Relaxed structures: Fm-3m Al(100) on I-4 Zr3Te(110)

6 cells of Al(100) on 1 of Zr3Te(110), with [01-1] along [001]; the film is strained by +0.4% and −4.8% in the plane and +2.6% along its normal. The learned potential PET-MAD placed the film on the substrate, for up to three pairs of terminations. DFT then relaxed up to 6 Å on each side of the interface, with the rest of the substrate held and the rest of the film rigid, and the same atoms of each slab alone.

The interface (Al36Te8Zr24), relaxed in r2SCAN+rVV10:
68
Lattice="5.649 0 0 2.8245 8.0364 0 0 0 40.96" pbc="T T F"
Te 1.093 1.332 6.775
Te 7.21 6 7.323
Zr 3.91 0.934 7.723
Zr 4.361 6.733 8.065
Zr 5.786 3.671 8.343
Zr 2.803 4.289 9.689
Zr 1.526 1.289 9.818
Zr 6.93 7.059 10.149
Te 4.37 1.967 10.352
Te 4.101 6.625 10.908
Zr 5.863 4.206 11.427
Zr 5.724 0.776 12.679
Zr 2.609 2.53 12.762
Zr 2.609 5.507 13.095
Zr 5.724 7.26 13.178
Zr 5.865 3.852 14.417
Te 4.106 1.44 14.987
Te 4.367 6.077 15.506
Zr 1.289 0.984 15.657
Zr 7.184 6.747 15.963
Zr 2.75 3.769 16.171
Zr 5.588 4.282 17.697
Zr 4.352 1.325 17.919
Zr 4.088 7.084 18.222
Te 1.542 1.972 18.38
Te 6.911 6.647 18.894
Zr 3.046 4.232 19.397
Zr 2.843 0.796 20.776
Zr 5.56 2.529 20.855
Zr 5.428 5.533 21.082
Zr 2.847 7.356 21.222
Zr 2.754 3.976 22.103
Al 1.353 1.38 23.182
Al 4.196 1.385 23.221
Al 6.914 6.451 23.424
Al 5.58 3.847 23.548
Al 4.153 6.362 23.544
Al 2.64 4.23 24.722
Al 2.704 0.144 25.408
Al 5.515 0.091 25.369
Al 1.183 2.504 25.95
Al 4.156 2.521 25.93
Al 6.81 5.801 26.114
Al 4.133 5.755 26.174
Al 2.637 4.165 27.939
Al 2.67 1.504 28.045
Al 5.472 4.167 28.032
Al 5.49 1.469 28.059
Al 2.65 6.887 28.112
Al 5.481 6.927 28.127
Al 1.242 0.17 30.105
Al 4.066 0.17 30.105
Al 1.242 2.848 30.105
Al 4.066 2.848 30.105
Al 4.066 5.527 30.105
Al 6.891 5.527 30.105
Al 2.653 1.507 32.158
Al 5.478 1.507 32.158
Al 2.653 4.186 32.158
Al 5.478 4.186 32.158
Al 2.653 6.865 32.158
Al 5.478 6.865 32.158
Al 1.242 0.168 34.22
Al 4.066 0.168 34.22
Al 1.242 2.847 34.22
Al 4.066 2.847 34.22
Al 4.066 5.526 34.22
Al 6.891 5.526 34.22

The strained slab of Fm-3m Al(100) alone (Al36), relaxed in r2SCAN+rVV10:
36
Lattice="5.649 0 0 2.8245 8.0364 0 0 0 24" pbc="T T F"
Al 2.651 1.573 6.863
Al 5.476 1.573 6.863
Al 2.651 4.252 6.863
Al 5.476 4.252 6.863
Al 2.651 6.931 6.863
Al 5.476 6.931 6.863
Al 1.238 0.233 8.925
Al 4.062 0.233 8.925
Al 1.238 2.912 8.925
Al 4.062 2.912 8.925
Al 4.062 5.59 8.925
Al 6.887 5.59 8.925
Al 2.651 1.573 10.978
Al 5.475 1.573 10.978
Al 2.651 4.252 10.978
Al 5.475 4.252 10.978
Al 2.651 6.93 10.978
Al 5.475 6.93 10.978
Al 1.24 0.234 13.022
Al 4.064 0.234 13.022
Al 1.24 2.913 13.022
Al 4.064 2.913 13.022
Al 4.064 5.592 13.022
Al 6.889 5.592 13.022
Al 2.651 1.572 15.075
Al 5.476 1.572 15.075
Al 2.651 4.251 15.075
Al 5.476 4.251 15.075
Al 2.651 6.93 15.075
Al 5.476 6.93 15.075
Al 1.24 0.233 17.137
Al 4.064 0.233 17.137
Al 1.24 2.912 17.137
Al 4.064 2.912 17.137
Al 4.064 5.591 17.137
Al 6.889 5.591 17.137

The interface (Al36Te8Zr24), relaxed in r2SCAN+rVV10:
68
Lattice="5.649 0 0 2.8245 8.0364 0 0 0 40.32" pbc="T T F"
Te 4.37 2.056 6.753
Zr 2.596 4.407 6.78
Zr 1.516 1.403 6.967
Zr 7.032 7.237 7.429
Te 4.213 6.648 7.656
Zr 5.861 4.184 8.347
Zr 5.713 0.875 9.54
Zr 2.692 2.586 9.534
Zr 2.622 5.569 9.963
Zr 5.705 7.304 10.097
Zr 5.865 3.852 11.288
Te 4.106 1.44 11.858
Te 4.367 6.077 12.377
Zr 1.289 0.984 12.528
Zr 7.184 6.747 12.834
Zr 2.75 3.769 13.042
Zr 5.574 4.268 14.594
Zr 4.36 1.29 14.801
Zr 4.114 7.053 15.108
Te 1.543 1.96 15.258
Te 6.931 6.596 15.777
Zr 3.02 4.191 16.308
Zr 2.938 0.808 17.627
Zr 5.459 2.558 17.725
Zr 5.348 5.484 17.904
Zr 2.946 7.339 18.019
Zr 2.935 3.962 19.256
Te 1.339 1.424 19.98
Te 6.926 6.399 20.146
Zr 4.218 1.149 20.922
Zr 5.723 3.933 20.995
Zr 4.07 6.694 21.051
Al 3.072 3.587 22.029
Al 2.549 0.204 23.242
Al 8.223 7.899 23.288
Al 5.058 2.516 23.44
Al 1.881 5.326 23.396
Al 4.804 5.348 23.427
Al 0.92 1.278 25.344
Al 3.391 3.9 25.273
Al 6.287 3.954 25.431
Al 6.356 6.673 25.403
Al 3.665 1.277 25.456
Al 3.541 6.612 25.477
Al 2.169 2.62 27.441
Al 4.988 2.613 27.469
Al 2.143 5.284 27.454
Al 4.957 5.269 27.462
Al 4.953 7.968 27.476
Al 7.789 7.972 27.463
Al 0.736 1.267 29.499
Al 3.561 1.267 29.499
Al 3.561 3.946 29.499
Al 6.385 3.946 29.499
Al 3.561 6.625 29.499
Al 6.385 6.625 29.499
Al 2.148 2.605 31.552
Al 4.972 2.605 31.552
Al 2.148 5.284 31.552
Al 4.972 5.284 31.552
Al 4.972 7.962 31.552
Al 7.797 7.962 31.552
Al 0.736 1.266 33.614
Al 3.561 1.266 33.614
Al 3.561 3.945 33.614
Al 6.385 3.945 33.614
Al 3.561 6.623 33.614
Al 6.385 6.623 33.614
